Relaxed structures: F-43m AlAs(100) on Fm-3m CaS(100)

2 cells of AlAs(100) on 2 of CaS(100), with [001] along [001]; the film is strained by +0.3% and +0.3% in the plane and −0.3% along its normal. The learned potential PET-MAD placed the film on the substrate, for up to three pairs of terminations. DFT then relaxed up to 6 Å on each side of the interface, with the rest of the substrate held and the rest of the film rigid, and the same atoms of each slab alone.

The strained slab of F-43m AlAs(100) alone (14 Al and 14 As atoms), relaxed in r2SCAN+rVV10:
28
Lattice="4.0193 4.0193 0 -4.0193 4.0193 0 0 0 30.24" pbc="T T F"
As 3.519 3.742 6.546
As -0.501 4.296 6.545
Al -0.502 2.01 6.645
Al -2.511 4.02 8.035
Al 1.509 4.02 8.035
As 1.496 2.011 9.476
As 1.521 6.029 9.476
Al -0.501 2.011 10.893
Al -0.501 6.03 10.876
As -0.503 4.02 12.294
As 3.516 4.02 12.294
Al -2.513 4.02 13.707
Al 1.507 4.02 13.707
As 1.507 2.01 15.12
As 1.507 6.03 15.12
Al -0.503 2.01 16.532
Al -0.503 6.03 16.532
As -0.503 4.02 17.945
As 3.516 4.02 17.945
Al -2.513 4.02 19.357
Al 1.507 4.02 19.357
As 1.507 2.025 20.763
As 1.507 6.016 20.766
Al -0.5 2.016 22.209
Al -0.504 6.037 22.21
Al 1.507 4.03 23.51
As -0.78 4.026 23.674
As 3.796 4.027 23.678

The interface (14 Al, 14 As, 14 Ca and 14 S atoms), relaxed in r2SCAN+rVV10:
56
Lattice="4.0193 4.0193 0 -4.0193 4.0193 0 0 0 53.76" pbc="T T F"
S -2.006 2.008 6.829
S -2.006 6.027 6.829
Ca -4.016 4.017 6.911
Ca 0.003 4.017 6.911
Ca -2.007 2.009 9.669
S -4.019 4.019 9.704
S 0 4.019 9.704
Ca -2.007 6.028 9.669
Ca 0 0 12.527
S -2.01 2.01 12.527
S 2.01 2.01 12.527
Ca 0 4.019 12.527
S 0 0 15.369
Ca -2.01 2.01 15.369
Ca 2.01 2.01 15.369
S 0 4.019 15.369
Ca 0 0 18.211
S -2.01 2.01 18.211
S 2.01 2.01 18.211
Ca 0 4.019 18.211
S -4.018 4.019 21.049
S 0.001 4.03 21.049
Ca -2.004 2.015 21.055
Ca 2.006 2.015 21.054
S -1.977 2.019 23.887
S 1.981 2.019 23.887
Ca 0.002 4.045 23.857
Ca 0.002 8.035 23.858
As -0.012 6.084 26.556
Al -1.473 6.129 28.372
Al 1.452 6.129 28.371
As -2.021 4.12 29.671
As 2.005 4.121 29.671
Al -0.008 0.119 31.104
Al -0.008 4.1 31.098
As -0.007 2.111 32.524
As -0.007 6.128 32.505
Al -2.017 2.11 33.926
Al 2.002 2.11 33.926
As -2.017 4.12 35.339
As 2.002 4.12 35.339
Al -0.007 0.101 36.751
Al -0.007 4.12 36.751
As -0.007 2.11 38.164
As -0.007 6.13 38.164
Al -2.017 2.11 39.576
Al 2.002 2.11 39.576
As -2.017 4.12 40.989
As 2.002 4.12 40.989
Al -0.031 0.108 42.397
Al 0.017 4.125 42.392
As -0.01 2.12 43.822
As -0.006 6.132 43.814
Al -2.02 2.649 45.128
Al -2.014 5.615 45.124
As -2.042 4.134 46.916

The strained slab of F-43m AlAs(100) alone (14 Al and 14 As atoms), relaxed in r2SCAN+rVV10:
28
Lattice="4.0193 4.0193 0 -4.0193 4.0193 0 0 0 33.6" pbc="T T F"
As -0.006 6.112 6.631
Al -1.476 6.139 8.405
Al 1.465 6.139 8.405
As -2.018 4.13 9.723
As 2.007 4.13 9.723
Al -0.005 0.132 11.158
Al -0.005 4.105 11.153
As -0.004 2.12 12.579
As -0.004 6.137 12.555
Al -2.014 2.119 13.975
Al 2.005 2.119 13.975
As -2.014 4.129 15.388
As 2.005 4.129 15.388
Al -0.004 0.11 16.8
Al -0.004 4.129 16.8
As -0.004 2.119 18.213
As -0.004 6.139 18.213
Al -2.014 2.119 19.626
Al 2.005 2.119 19.626
As -2.014 4.129 21.038
As 2.005 4.129 21.038
Al -0.028 0.117 22.446
Al 0.02 4.135 22.441
As -0.007 2.129 23.871
As -0.003 6.141 23.863
Al -2.017 2.659 25.177
Al -2.011 5.624 25.173
As -2.039 4.143 26.966
